Relaxed point defects in YN3O9 (P21/c)

Each is one defect in a periodic cell, named by the atoms that it adds and removes. Nearby atoms may have rearranged, and its site needn't be the most stable one. Unless it was free, the lattice is the bulk crystal's, which may come from another functional.

One interstitial H atom (HN24O72Y8, charge +1), loosely relaxed in r2SCAN+rVV10:
105
Lattice="0.5048 6.0983 -9.554 -0.5048 6.0983 9.554 10.8762 6.0983 -0.0062" pbc="T T T"
O 8.419 10.752 -9.15
Y 2.947 7.212 -7.604
O 10.368 11.837 -7.415
Y 8.638 10.248 -6.789
N 11.12 11.546 -6.434
O 1.402 5.912 -6.338
O 5.166 7.4 -6.1
O 6.501 10.037 -5.594
O 10.67 10.761 -5.559
O 3.185 7.774 -5.288
N 4.483 7.761 -5.143
N 6.912 10.456 -4.49
O 8.201 10.639 -4.385
O 2.617 4.013 -3.97
O 0.738 7.683 -4.023
O 4.924 8.104 -4.024
O 2.631 10.227 -3.738
O 6.205 10.71 -3.515
O 9.994 12.503 -3.312
O 3.495 5.865 -3.209
N 0.245 6.905 -3.154
N 3.255 4.646 -3.078
N 3.364 10.76 -2.851
O 3.669 11.964 -2.89
O 7.402 7.136 -2.835
Y 2.823 8.007 -2.82
O 7.404 13.171 -2.845
O 10.15 9.599 -2.737
O 10.338 15.701 -2.302
O 3.664 4.019 -2.069
O 0.95 6.666 -2.121
Y 8.421 11.137 -2.041
O 3.79 10.013 -1.92
N 7.838 13.874 -1.897
N 7.799 7.796 -1.837
O 7.566 15.092 -1.836
O 7.563 9.015 -1.749
N 10.882 9.824 -1.725
O 1.132 3.205 -1.596
O 4.903 7.555 -1.324
O 4.911 13.847 -1.293
N 10.908 16.192 -1.324
O 1.291 9.721 -1.11
O 8.535 13.32 -0.998
O 8.419 7.178 -0.92
O 6.17 5.088 -0.818
O 10.435 10.601 -0.835
O 6.274 11.321 -0.827
O 10.388 17.013 -0.57
O 2.9 7.402 -0.487
N 4.192 7.292 -0.348
H 1.682 10.29 -0.291
N 4.209 13.524 -0.335
N 6.616 4.712 0.29
N 6.699 10.956 0.289
O 7.991 10.851 0.412
O 0.46 1.57 0.684
O 4.604 6.937 0.774
O 0.494 7.703 0.762
O 2.224 11.093 0.781
O 4.622 13.129 0.773
O 2.385 4.914 0.973
O 5.931 4.392 1.259
O 5.996 10.679 1.265
O 9.7 8.906 1.421
N -0.025 2.358 1.548
O 3.204 9.269 1.517
O 9.787 15.099 1.503
N 0.017 8.449 1.668
N 2.959 10.471 1.659
O 3.412 3.171 1.806
N 3.102 4.379 1.87
O 7.099 8.225 1.887
Y 2.464 7.072 2.006
O 7.236 14.228 1.991
O 9.986 11.698 2.108
O 0.711 2.659 2.541
O 3.395 11.148 2.6
O 0.714 8.624 2.713
Y 8.157 10.222 2.726
O 3.521 5.095 2.815
N 7.511 7.482 2.816
O 7.193 6.274 2.856
N 7.661 13.589 2.99
N 10.666 11.435 3.146
O 7.424 12.369 3.114
O 0.944 5.786 3.306
O 4.625 7.63 3.407
O 8.234 8.002 3.718
O 8.312 14.217 3.876
O 6.004 10.119 3.953
O 10.145 10.691 4.022
O 2.66 7.61 4.345
N 3.946 7.821 4.42
N 6.442 10.454 5.069
O 7.734 10.461 5.226
O 0.174 7.493 5.527
O 4.38 8.2 5.527
O 5.746 10.803 6.034
O 9.466 12.331 6.334
N -0.259 6.706 6.406
Y 2.22 8.013 6.74
O 0.521 6.412 7.371
Y 7.752 11.174 7.523
O 2.405 7.506 9.081

One interstitial H atom (HN24O72Y8, charge -1), loosely relaxed in r2SCAN+rVV10:
105
Lattice="0.5048 6.0983 -9.554 -0.5048 6.0983 9.554 10.8762 6.0983 -0.0062" pbc="T T T"
Y 3.045 7.189 -7.545
O 10.429 11.883 -7.374
Y 8.686 10.262 -6.812
N 3.903 9.988 -6.549
N 11.175 11.514 -6.411
O 1.47 5.809 -6.291
O 5.203 7.524 -6.042
O 6.547 10.088 -5.62
O 10.684 10.707 -5.569
O 3.212 7.602 -5.167
N 4.494 7.79 -5.068
N 6.952 10.491 -4.513
O 8.242 10.623 -4.383
O 0.759 7.567 -4.02
O 4.911 8.218 -3.971
O 2.648 4.205 -3.808
O 2.644 10.265 -3.826
O 6.238 10.776 -3.548
O 10.004 12.431 -3.281
N 0.272 6.812 -3.134
O 3.635 12.035 -2.997
N 3.333 4.727 -2.879
O 3.621 5.941 -2.889
O 7.456 7.083 -2.863
N 3.354 10.82 -2.939
Y 2.775 8.088 -2.775
O 7.433 13.212 -2.842
O 10.176 9.588 -2.748
O 10.13 15.627 -2.62
O 0.976 6.565 -2.109
O 3.794 10.111 -1.995
Y 8.401 11.15 -2.042
O 3.74 3.986 -1.946
N 7.864 7.785 -1.903
N 7.825 13.888 -1.855
O 7.583 9.001 -1.839
O 7.535 15.099 -1.757
N 10.87 9.828 -1.716
N 10.902 15.971 -1.667
O 1.153 3.287 -1.568
O 1.192 9.456 -1.58
O 5.032 7.751 -1.292
O 4.952 13.822 -1.307
O 8.548 7.226 -0.996
O 8.498 13.305 -0.955
O 6.267 5.181 -0.847
O 10.354 10.553 -0.82
O 6.273 11.282 -0.848
O 10.439 16.772 -0.808
O 3.016 7.694 -0.478
N 4.293 7.496 -0.332
N 4.249 13.567 -0.326
H 1.737 4.599 0.151
N 6.686 4.817 0.274
N 6.68 10.911 0.276
O 7.986 4.77 0.412
O 7.973 10.822 0.419
O 0.466 7.948 0.601
O 1.796 5.399 0.673
O 0.56 1.715 0.756
O 4.666 7.049 0.768
O 4.678 13.194 0.786
O 2.385 11.118 0.925
O 5.985 4.492 1.229
O 5.958 10.62 1.229
O 9.761 8.978 1.521
O 9.722 15.179 1.498
N -0.03 8.509 1.601
N 0.008 2.355 1.698
Y 2.412 6.9 1.834
O 3.219 9.301 1.839
N 3.04 10.524 1.845
O 3.208 3.274 1.892
O 7.184 8.216 1.908
O 7.189 14.294 1.947
O 9.933 11.822 2.235
O 0.599 8.487 2.693
O 0.627 2.438 2.793
Y 8.164 10.253 2.768
O 3.509 11.248 2.775
O 3.533 5.128 2.925
O 7.271 6.295 2.935
N 7.555 7.51 2.882
N 7.583 13.612 2.928
O 7.307 12.395 3.01
N 10.639 11.465 3.236
O 0.905 5.79 3.433
O 4.728 7.58 3.497
O 8.205 8.071 3.813
O 8.243 14.193 3.838
O 5.999 10.131 3.94
O 10.11 10.632 4.041
O 2.699 7.699 4.298
N 3.978 7.848 4.426
N 6.412 10.489 5.061
O 7.707 10.557 5.207
O 0.238 7.576 5.522
O 4.372 8.264 5.556
O 5.702 10.791 6.023
O 9.523 12.391 6.27
N -0.215 6.792 6.399
Y 2.287 8.076 6.711
O 0.522 6.535 7.4
Y 7.909 11.129 7.537
O 2.454 7.592 9.108

One interstitial H atom (HN24O72Y8, atomic moments summing to 0.9 μB), loosely relaxed in r2SCAN+rVV10:
105
Lattice="0.5048 6.0983 -9.554 -0.5048 6.0983 9.554 10.8762 6.0983 -0.0062" pbc="T T T"
O 8.474 10.832 -9.129
Y 2.981 7.136 -7.564
O 10.461 11.803 -7.399
Y 8.675 10.248 -6.809
N 11.178 11.477 -6.402
O 1.469 5.791 -6.268
O 5.153 7.548 -6.109
O 6.56 10.082 -5.6
O 10.67 10.704 -5.543
O 3.176 7.694 -5.217
N 4.469 7.81 -5.113
N 6.965 10.463 -4.48
O 8.254 10.56 -4.338
O 0.756 7.54 -4.021
O 4.912 8.185 -4.01
O 2.692 10.239 -3.87
O 2.644 4.169 -3.848
O 6.244 10.756 -3.525
O 10.019 12.393 -3.254
N 0.285 6.78 -3.131
O 3.618 5.94 -3.01
O 3.584 12.043 -3.002
N 3.338 4.726 -2.948
N 3.339 10.82 -2.945
O 7.44 7.082 -2.838
Y 2.775 8.086 -2.787
O 7.432 13.184 -2.832
O 10.141 15.656 -2.666
O 10.194 9.559 -2.607
O 1.014 6.539 -2.118
O 3.76 4.02 -1.993
O 3.748 10.129 -1.977
Y 8.396 11.137 -2.007
N 7.852 7.773 -1.87
N 7.829 13.876 -1.857
O 7.57 8.988 -1.794
O 7.539 15.088 -1.778
N 10.892 15.955 -1.686
O 1.173 9.411 -1.583
N 10.906 9.896 -1.619
O 1.211 3.401 -1.483
O 4.973 7.724 -1.318
O 4.925 13.817 -1.288
O 8.532 7.202 -0.967
O 8.503 13.305 -0.95
O 6.25 5.177 -0.823
O 10.399 10.671 -0.762
O 6.255 11.28 -0.829
O 10.422 16.736 -0.811
O 2.972 7.636 -0.473
N 4.26 7.476 -0.339
N 4.222 13.567 -0.308
H 1.849 4.708 0.062
N 6.673 4.812 0.293
N 6.665 10.901 0.291
O 7.958 10.807 0.431
O 0.52 1.673 0.733
O 0.452 7.761 0.666
O 2.091 5.276 0.803
O 4.662 7.082 0.771
O 4.639 13.192 0.808
O 2.374 11.079 0.941
O 5.952 10.605 1.25
O 5.972 4.51 1.261
O 9.747 8.973 1.493
O 9.72 15.092 1.459
N -0.02 8.485 1.584
N -0.016 2.34 1.667
O 3.07 3.432 1.804
O 3.317 9.301 1.813
N 3.065 10.515 1.849
Y 2.441 7.081 1.889
O 7.166 14.301 1.947
O 7.185 8.191 1.952
O 9.919 11.815 2.172
O 0.688 8.668 2.618
O 0.621 2.433 2.756
Y 8.154 10.244 2.761
O 3.509 11.24 2.783
N 3.488 3.97 2.851
N 7.594 7.502 2.923
N 7.586 13.602 2.907
O 3.511 5.175 2.996
O 7.318 6.285 2.997
O 7.292 12.39 2.985
N 10.639 11.512 3.177
O 0.891 5.902 3.349
O 4.69 7.543 3.488
O 8.266 8.074 3.831
O 8.288 14.163 3.799
O 6.004 10.097 3.95
O 10.154 10.688 4.01
O 2.673 7.716 4.295
N 3.959 7.831 4.433
N 6.42 10.474 5.064
O 7.714 10.574 5.198
O 0.223 7.605 5.536
O 4.361 8.227 5.556
O 5.715 10.767 6.032
O 9.502 12.417 6.269
N -0.248 6.833 6.416
Y 2.255 8.094 6.742
O 0.468 6.61 7.443
Y 7.892 11.128 7.531
O 2.423 7.609 9.132

One interstitial H atom (HN24O72Y8, charge +1), loosely relaxed in HSE06:
105
Lattice="0.5048 6.0983 -9.554 -0.5048 6.0983 9.554 10.8762 6.0983 -0.0062" pbc="T T T"
O 8.416 10.746 -9.157
Y 2.95 7.203 -7.601
O 10.379 11.808 -7.407
Y 8.637 10.24 -6.792
N 11.125 11.528 -6.436
O 1.393 5.896 -6.338
O 5.158 7.397 -6.093
O 6.524 10.061 -5.595
O 10.677 10.749 -5.572
O 3.194 7.761 -5.282
N 4.476 7.748 -5.147
N 6.929 10.468 -4.498
O 8.201 10.647 -4.387
O 2.625 4.011 -3.96
O 0.74 7.699 -4.008
O 4.91 8.084 -4.035
O 2.64 10.219 -3.738
O 6.226 10.712 -3.532
O 10.012 12.524 -3.31
O 3.465 5.858 -3.207
N 3.249 4.645 -3.078
N 0.248 6.931 -3.15
N 3.356 10.752 -2.857
O 3.638 11.951 -2.887
O 7.407 7.146 -2.829
Y 2.832 8.005 -2.826
O 7.415 13.182 -2.834
O 10.16 9.629 -2.731
O 10.343 15.729 -2.296
O 3.658 4.024 -2.081
O 0.946 6.704 -2.126
Y 8.421 11.158 -2.045
O 3.783 10.017 -1.935
N 7.848 13.877 -1.896
N 7.805 7.798 -1.842
O 7.595 9.01 -1.755
O 7.603 15.089 -1.842
N 10.886 9.847 -1.731
O 1.123 3.226 -1.6
O 4.879 7.554 -1.314
O 4.894 13.851 -1.275
N 10.903 16.213 -1.323
O 1.266 9.741 -1.103
O 8.528 13.318 -1.004
O 8.409 7.176 -0.935
O 10.441 10.62 -0.855
O 6.189 5.068 -0.814
O 6.296 11.3 -0.827
O 10.382 17.024 -0.577
O 2.899 7.413 -0.49
N 4.172 7.304 -0.345
H 1.663 10.296 -0.292
N 4.192 13.537 -0.328
N 6.63 4.702 0.286
N 6.718 10.945 0.281
O 7.994 10.842 0.409
O 0.457 1.556 0.704
O 4.582 6.963 0.769
O 0.487 7.687 0.783
O 2.239 11.089 0.793
O 4.599 13.149 0.773
O 2.394 4.923 0.981
O 5.949 4.391 1.247
O 6.019 10.675 1.248
O 9.712 8.888 1.424
O 3.175 9.273 1.53
O 9.794 15.078 1.509
N -0.027 2.338 1.554
N 0.01 8.427 1.676
N 2.953 10.471 1.666
O 3.376 3.178 1.813
N 3.092 4.381 1.87
O 7.105 8.214 1.897
Y 2.46 7.065 2.013
O 7.244 14.219 1.998
O 9.996 11.668 2.111
O 0.702 2.631 2.538
O 3.391 11.136 2.599
O 0.697 8.594 2.712
Y 8.162 10.206 2.716
O 3.511 5.087 2.806
N 7.519 7.485 2.819
O 7.226 6.281 2.851
N 7.668 13.587 2.984
N 10.668 11.414 3.139
O 7.457 12.373 3.103
O 0.931 5.77 3.303
O 4.598 7.628 3.427
O 8.223 8.007 3.716
O 8.304 14.216 3.863
O 6.023 10.14 3.958
O 10.148 10.677 4.003
O 2.659 7.602 4.35
N 3.928 7.81 4.435
N 6.459 10.465 5.064
O 7.735 10.472 5.215
O 0.164 7.505 5.544
O 4.364 8.175 5.531
O 5.767 10.805 6.022
O 9.472 12.345 6.336
N -0.267 6.725 6.411
Y 2.224 8.016 6.748
O 0.506 6.444 7.367
Y 7.75 11.172 7.518
O 2.405 7.517 9.089

One interstitial H atom (HN24O72Y8, atomic moments summing to 0.9 μB), relaxed in HSE06:
105
Lattice="0.5048 6.0983 -9.554 -0.5048 6.0983 9.554 10.8762 6.0983 -0.0062" pbc="T T T"
O 8.481 10.821 -9.137
Y 2.972 7.132 -7.554
O 10.472 11.774 -7.404
Y 8.685 10.241 -6.815
N 11.179 11.46 -6.414
O 1.457 5.777 -6.277
O 5.134 7.555 -6.09
O 6.578 10.107 -5.601
O 10.675 10.694 -5.564
O 3.177 7.692 -5.211
N 4.454 7.806 -5.105
N 6.98 10.475 -4.489
O 8.252 10.571 -4.342
O 0.748 7.555 -4.002
O 4.892 8.17 -4.01
O 2.657 4.169 -3.838
O 2.693 10.239 -3.845
O 6.262 10.758 -3.542
O 10.03 12.41 -3.247
N 0.282 6.8 -3.123
O 3.589 5.937 -2.992
O 3.555 12.036 -2.986
N 3.33 4.729 -2.942
N 3.331 10.821 -2.934
O 7.445 7.092 -2.827
Y 2.765 8.085 -2.78
O 7.438 13.191 -2.824
O 10.155 15.683 -2.66
O 10.203 9.584 -2.6
O 1.002 6.566 -2.12
O 3.746 4.028 -1.997
O 3.743 10.135 -1.981
Y 8.402 11.14 -2.015
N 7.853 7.774 -1.868
N 7.835 13.875 -1.861
O 7.594 8.983 -1.795
O 7.572 15.083 -1.787
N 10.895 15.972 -1.687
O 1.162 9.423 -1.577
N 10.907 9.913 -1.62
O 1.199 3.416 -1.481
O 4.953 7.724 -1.293
O 4.905 13.822 -1.267
O 8.516 7.198 -0.974
O 8.492 13.3 -0.961
O 6.279 5.154 -0.824
O 10.405 10.682 -0.773
O 6.277 11.26 -0.827
O 10.43 16.749 -0.824
O 2.969 7.632 -0.467
N 4.241 7.477 -0.329
N 4.203 13.585 -0.297
H 1.86 4.7 0.071
N 6.697 4.799 0.284
N 6.682 10.89 0.284
O 7.959 10.799 0.426
O 0.515 1.662 0.747
O 0.446 7.74 0.682
O 2.109 5.267 0.813
O 4.636 7.09 0.774
O 4.615 13.228 0.814
O 2.387 11.091 0.941
O 5.998 4.508 1.243
O 5.971 10.603 1.232
O 9.757 8.956 1.495
O 9.734 15.072 1.461
N -0.021 8.462 1.587
N -0.02 2.32 1.67
O 3.021 3.445 1.802
O 3.283 9.31 1.807
N 3.058 10.519 1.841
Y 2.431 7.072 1.901
O 7.194 8.181 1.96
O 7.176 14.293 1.955
O 9.927 11.786 2.173
O 0.679 8.64 2.61
O 0.605 2.407 2.751
N 3.47 3.971 2.829
Y 8.162 10.24 2.759
O 3.5 11.231 2.768
N 7.601 7.499 2.919
N 7.593 13.6 2.903
O 3.499 5.169 2.979
O 7.351 6.287 2.987
O 7.322 12.393 2.972
N 10.637 11.492 3.169
O 0.877 5.879 3.343
O 4.68 7.55 3.503
O 8.254 8.076 3.819
O 8.274 14.165 3.79
O 6.027 10.123 3.951
O 10.156 10.679 3.994
O 2.68 7.708 4.297
N 3.95 7.824 4.438
N 6.437 10.489 5.058
O 7.715 10.586 5.194
O 0.226 7.61 5.548
O 4.346 8.206 5.556
O 5.733 10.771 6.016
O 9.517 12.436 6.275
N -0.245 6.85 6.421
Y 2.254 8.099 6.74
O 0.462 6.634 7.438
Y 7.901 11.133 7.521
O 2.422 7.62 9.133

One interstitial H atom (HN24O72Y8, charge -1), loosely relaxed in HSE06:
105
Lattice="0.5048 6.0983 -9.554 -0.5048 6.0983 9.554 10.8762 6.0983 -0.0062" pbc="T T T"
Y 3.034 7.179 -7.536
O 10.442 11.854 -7.372
Y 8.69 10.255 -6.824
N 3.902 9.993 -6.567
N 11.176 11.493 -6.416
O 1.458 5.791 -6.29
O 5.188 7.514 -6.016
O 6.569 10.11 -5.62
O 10.684 10.694 -5.586
O 3.215 7.594 -5.163
N 4.482 7.773 -5.054
N 6.968 10.502 -4.519
O 8.242 10.632 -4.387
O 0.757 7.582 -4.003
O 4.893 8.189 -3.963
O 2.661 4.204 -3.796
O 2.654 10.262 -3.809
O 6.258 10.776 -3.563
O 10.013 12.451 -3.278
N 0.268 6.834 -3.13
O 3.606 12.029 -2.983
N 3.327 4.728 -2.873
O 3.591 5.936 -2.873
O 7.465 7.091 -2.851
N 3.348 10.82 -2.929
Y 2.771 8.101 -2.766
O 7.439 13.219 -2.833
O 10.189 9.615 -2.747
O 10.144 15.654 -2.612
O 0.963 6.597 -2.114
O 3.731 3.993 -1.951
O 3.787 10.121 -1.996
Y 8.404 11.157 -2.05
N 7.873 7.785 -1.902
N 7.83 13.888 -1.858
O 7.615 8.995 -1.843
O 7.564 15.094 -1.766
N 10.871 9.848 -1.722
N 10.905 15.989 -1.667
O 1.139 3.302 -1.57
O 1.181 9.47 -1.576
O 5.021 7.755 -1.263
O 4.935 13.822 -1.287
O 8.539 7.222 -1.002
O 8.486 13.301 -0.966
O 6.29 5.161 -0.848
O 10.356 10.568 -0.839
O 6.296 11.261 -0.848
O 10.443 16.786 -0.822
O 3.02 7.705 -0.478
N 4.279 7.506 -0.32
N 4.232 13.577 -0.316
H 1.744 4.614 0.141
N 6.702 4.806 0.264
N 6.698 10.902 0.269
O 7.984 4.758 0.405
O 7.973 10.815 0.418
O 0.451 7.931 0.615
O 1.803 5.417 0.655
O 0.554 1.701 0.768
O 4.644 7.065 0.773
O 4.653 13.217 0.79
O 2.394 11.126 0.931
O 6.004 4.489 1.21
O 5.98 10.62 1.214
O 9.773 8.96 1.521
O 9.733 15.166 1.507
N -0.036 8.489 1.606
N 0.006 2.336 1.698
Y 2.4 6.876 1.825
O 3.19 9.316 1.838
N 3.033 10.531 1.843
O 3.185 3.276 1.899
O 7.19 8.207 1.915
O 7.194 14.284 1.951
O 9.941 11.792 2.233
O 0.587 8.458 2.685
O 0.615 2.414 2.784
Y 8.17 10.243 2.76
O 3.504 11.242 2.765
O 3.519 5.123 2.9
O 7.302 6.302 2.925
N 7.562 7.511 2.879
N 7.588 13.611 2.922
O 7.333 12.4 2.998
N 10.636 11.444 3.227
O 0.889 5.771 3.425
O 4.712 7.577 3.518
O 8.195 8.072 3.804
O 8.232 14.193 3.824
O 6.02 10.152 3.941
O 10.11 10.623 4.024
O 2.703 7.689 4.306
N 3.966 7.838 4.437
N 6.425 10.499 5.056
O 7.703 10.565 5.205
O 0.238 7.583 5.542
O 4.353 8.247 5.56
O 5.717 10.793 6.006
O 9.535 12.408 6.279
N -0.215 6.809 6.409
Y 2.287 8.079 6.718
O 0.513 6.562 7.401
Y 7.915 11.133 7.532
O 2.454 7.599 9.114

One Y vacancy (N24O72Y7, net moment 1 μB), relaxed in r2SCAN+rVV10:
103
Lattice="0.5048 6.0983 -9.554 -1.0096 0 19.1079 10.3714 -12.1966 9.5478" pbc="T T T"
N 0.333 5.08 -6.156
O 3.167 1.772 -5.159
Y 2.718 1.993 -2.621
O 7.72 -3.16 -1.647
O 1.138 3.342 -1.233
O 6.212 -1.077 -0.829
N 4.09 1.177 -0.327
O 2.83 1.47 -0.33
N 6.654 -1.426 0.256
O 1.41 -0.601 0.553
O 0.155 1.72 0.722
O 5.963 -1.865 1.191
N 0.893 1.732 1.564
N 3.047 -1.656 2.028
O 7.759 -4.159 2.056
O 3.457 -2.742 2.332
O 3.307 -0.561 2.317
O 10.053 -6.645 2.383
O 1.593 1.771 2.433
N 7.738 -4.596 3.241
O 7.626 -5.791 3.5
O 0.968 -0.691 3.623
O 4.675 -4.617 3.654
O 5.673 -1.772 4.018
O 10.071 -7.937 4.117
O 7.824 -3.749 4.171
N 3.942 -4.281 4.577
O 2.9 1.09 4.739
N 6.17 -1.426 5.099
O 0.278 1.401 5.507
O 4.334 -3.9 5.686
O 5.555 -1.24 6.134
O 9.449 -5.838 6.187
O 2.204 -1.769 6.208
N -0.256 0.657 6.356
O 6.828 -5.107 6.72
Y 2.266 1.904 6.852
O 9.81 -8.552 6.983
N 2.93 -1.398 7.17
O 3.193 -0.201 7.367
O 0.406 0.341 7.375
Y 7.919 -7.097 7.511
N 7.248 -4.369 7.632
O 6.93 -3.166 7.672
O 3.392 -2.273 7.93
O 0.409 3.056 7.926
N 10.4 -8.362 8.078
O 4.128 -4.894 8.08
O 7.988 -4.876 8.517
O 9.814 -7.654 8.938
O 2.395 1.706 9.361
O 7.425 -7.45 10
O 4.183 -5.195 10.232
O 2.373 -0.984 10.503
O -0.166 1.22 10.48
O 5.634 -1.061 11.004
O 6.474 -3.734 11.328
N -0.568 2.121 11.257
O 3.178 -2.761 11.482
N 2.862 -1.6 11.519
Y 2.02 0.995 11.67
O 6.486 -5.773 12.03
O 9.622 -8.505 12.168
N 6.798 -4.584 12.188
O 0.221 2.471 12.185
N 10.027 -7.302 12.324
O 0.339 -0.932 12.317
Y 7.276 -7.918 12.355
O 9.13 -6.433 12.502
O 2.974 -0.891 12.576
O 7.439 -4.201 13.196
O 4.447 -4.893 13.566
O 5.473 -1.991 13.55
N 3.603 -4.589 14.372
O 6.958 -7.357 14.675
N 5.906 -1.728 14.676
O 1.388 -2.235 15.094
O -0.3 1.463 15.109
O 3.846 -3.846 15.379
O 5.234 -1.392 15.64
O 1.982 -0.227 15.623
O 8.956 -5.926 15.737
N 1.916 -1.429 15.909
N -0.842 0.752 15.976
O 9.029 -8.707 16.237
O 6.418 -5.001 16.37
O 2.356 -1.883 16.99
Y 7.312 -7.122 17.055
O -0.266 0.627 17.093
N 9.694 -8.587 17.299
N 6.933 -4.367 17.309
O 3.841 -4.091 18.024
O 7.67 -4.988 18.125
O 9.205 -7.871 18.211
O 5.315 -6.729 18.423
N 3.188 -4.411 19.004
N 5.774 -7.087 19.519
O 7.024 -7.41 19.553
O 0.773 -1.747 19.874
O 3.665 -4.757 20.093
O 8.696 -9.55 20.667
Y 7.13 -8.039 21.922
O 6.693 -7.886 24.38

F in place of one O atom (FN24O71Y8, charge +1), loosely relaxed in r2SCAN+rVV10:
104
Lattice="0.5048 6.0983 -9.554 -0.5048 6.0983 9.554 10.8762 6.0983 -0.0062" pbc="T T T"
Y 2.915 7.128 -7.26
O 10.418 11.766 -7.338
Y 8.606 10.192 -6.812
N 11.11 11.421 -6.334
O 1.382 5.78 -6.134
O 5.131 7.595 -5.949
O 6.459 10.123 -5.613
O 10.619 10.588 -5.529
O 3.166 7.734 -5.019
N 4.47 7.892 -4.949
N 6.894 10.516 -4.51
O 8.192 10.561 -4.39
O 0.754 7.604 -3.95
O 4.911 8.322 -3.875
O 2.567 4.342 -3.798
O 2.625 10.378 -3.738
O 6.2 10.865 -3.552
O 10.057 12.349 -3.29
N 0.28 6.805 -3.093
O 7.292 7.019 -2.863
O 3.559 12.165 -2.864
N 3.317 4.725 -2.843
N 3.303 10.932 -2.826
O 7.491 13.207 -2.792
O 3.642 5.92 -2.71
Y 2.718 8.166 -2.677
O 10.155 9.513 -2.662
O 10.218 15.767 -2.649
O 3.734 3.848 -2.036
O 0.971 6.597 -2.048
N 7.753 7.764 -1.958
Y 8.413 11.092 -2.047
O 7.468 8.98 -1.935
O 3.737 10.231 -1.878
N 7.954 13.846 -1.808
N 10.884 9.799 -1.662
O 7.705 15.063 -1.667
N 10.901 16.047 -1.617
O 1.167 3.239 -1.548
O 1.167 9.476 -1.429
O 4.967 7.788 -1.196
O 8.494 7.245 -1.071
O 8.64 13.223 -0.949
O 5.361 13.969 -0.872
O 6.209 5.125 -0.847
O 10.419 10.574 -0.79
O 6.274 11.327 -0.835
O 10.392 16.831 -0.769
O 2.955 7.565 -0.387
N 4.351 13.65 -0.38
N 4.256 7.45 -0.254
N 6.641 4.775 0.273
N 6.676 10.875 0.263
O 7.934 4.764 0.42
O 7.958 10.692 0.376
O 0.451 7.674 0.708
O 0.617 1.578 0.816
O 2.374 4.964 0.844
O 4.643 7.007 0.845
F 4.537 13.055 1.019
O 2.392 11.151 1.067
O 5.936 4.427 1.225
O 5.958 10.597 1.225
O 9.776 8.885 1.431
O 9.719 15.039 1.455
N -0.019 8.453 1.584
N 0.017 2.299 1.67
O 3.195 3.124 1.688
N 2.991 4.366 1.77
O 3.347 9.318 1.809
Y 2.448 7.131 1.923
O 7.174 8.158 1.899
N 3.078 10.528 1.936
O 7.118 14.23 1.902
O 9.899 11.726 2.052
O 0.721 8.704 2.588
Y 8.141 10.179 2.737
O 0.608 2.495 2.782
O 3.405 5.024 2.752
O 7.266 6.245 2.935
N 7.577 7.451 2.862
O 3.493 11.185 2.932
N 7.535 13.543 2.875
O 7.271 12.325 2.954
N 10.62 11.491 3.068
O 0.896 5.86 3.187
O 4.724 7.435 3.571
O 8.281 8.002 3.76
O 8.208 14.124 3.775
O 6.006 9.991 3.939
O 10.142 10.752 3.973
O 2.668 7.745 4.244
N 3.971 7.785 4.466
N 6.427 10.364 5.055
O 7.716 10.479 5.18
O 0.056 7.559 5.29
O 4.297 8.182 5.606
O 5.717 10.638 6.027
O 9.346 12.435 6.133
N 10.479 12.923 6.214
Y 2.002 8.16 6.459
O 0.358 6.624 7.226
Y 7.857 11.139 7.524
O 2.674 7.553 8.922

F in place of one O atom (FN24O71Y8, charge -1), loosely relaxed in r2SCAN+rVV10:
104
Lattice="0.5048 6.0983 -9.554 -0.5048 6.0983 9.554 10.8762 6.0983 -0.0062" pbc="T T T"
O 8.459 10.797 -9.132
Y 3.009 7.175 -7.557
O 10.391 11.817 -7.415
Y 8.653 10.241 -6.798
N 11.143 11.506 -6.435
O 1.425 5.846 -6.328
O 5.255 7.524 -6.07
O 6.511 10.091 -5.616
O 10.669 10.719 -5.569
O 3.239 7.647 -5.261
N 4.522 7.802 -5.113
N 6.93 10.455 -4.496
O 8.229 10.524 -4.363
O 0.699 7.388 -4.14
O 4.91 8.228 -4.009
F 1.996 9.835 -4.032
O 2.623 4.143 -3.871
O 6.229 10.76 -3.533
O 9.967 12.319 -3.266
N 0.229 6.755 -3.168
N 3.285 4.735 -2.958
O 3.499 5.955 -2.995
O 7.42 7.063 -2.85
Y 2.671 8.311 -2.92
O 3.445 11.955 -2.868
O 7.423 13.16 -2.835
O 10.167 9.513 -2.614
O 10.166 15.639 -2.577
O 0.906 6.677 -2.106
O 3.732 4.025 -2.009
Y 8.417 11.109 -2.029
N 7.81 7.756 -1.875
O 3.772 10.087 -1.883
N 7.826 13.854 -1.865
O 7.531 8.971 -1.806
N 3.648 11.328 -1.772
O 7.54 15.069 -1.793
N 10.904 9.847 -1.632
N 10.875 15.968 -1.57
O 1.193 3.335 -1.506
O 1.131 9.415 -1.375
O 4.953 7.671 -1.284
O 4.935 13.838 -1.26
O 8.472 7.187 -0.957
O 8.5 13.288 -0.956
O 6.241 5.133 -0.837
O 10.407 10.636 -0.777
O 6.289 11.276 -0.834
O 10.361 16.792 -0.751
O 2.93 7.55 -0.473
N 4.211 7.406 -0.347
N 4.225 13.56 -0.292
N 6.659 4.771 0.281
N 6.694 10.887 0.28
O 7.986 10.772 0.416
O 0.496 1.599 0.753
O 4.609 6.998 0.783
O 0.477 7.692 0.763
O 4.641 13.139 0.809
O 2.355 4.969 0.976
O 2.348 11.084 0.971
O 5.953 4.469 1.246
O 5.979 10.601 1.241
O 9.735 8.925 1.494
O 9.754 15.061 1.51
N 0.007 2.355 1.638
N 0.021 8.476 1.637
O 3.351 3.222 1.847
O 3.365 9.325 1.789
N 3.063 4.437 1.883
O 7.172 8.179 1.932
N 3.073 10.537 1.853
O 7.193 14.276 1.927
Y 2.519 7.178 1.958
O 9.921 11.761 2.064
O 0.759 8.743 2.634
O 0.713 2.606 2.66
Y 8.168 10.224 2.749
O 3.494 5.164 2.813
O 3.517 11.25 2.791
N 7.568 7.485 2.904
N 7.6 13.585 2.896
O 7.274 6.273 2.981
O 7.325 12.369 2.97
N 10.632 11.528 3.097
O 0.897 5.905 3.232
O 4.688 7.537 3.483
O 8.248 8.049 3.812
O 8.272 14.156 3.805
O 6.016 10.079 3.929
O 10.127 10.788 3.985
O 2.693 7.677 4.34
N 3.984 7.792 4.463
N 6.423 10.452 5.05
O 7.716 10.54 5.195
O 0.262 7.482 5.526
O 4.409 8.157 5.578
O 5.704 10.749 6.006
O 9.477 12.389 6.277
N -0.273 6.809 6.451
Y 2.258 8.063 6.78
O 0.359 6.692 7.537
Y 7.9 11.113 7.533
O 2.435 7.625 9.151
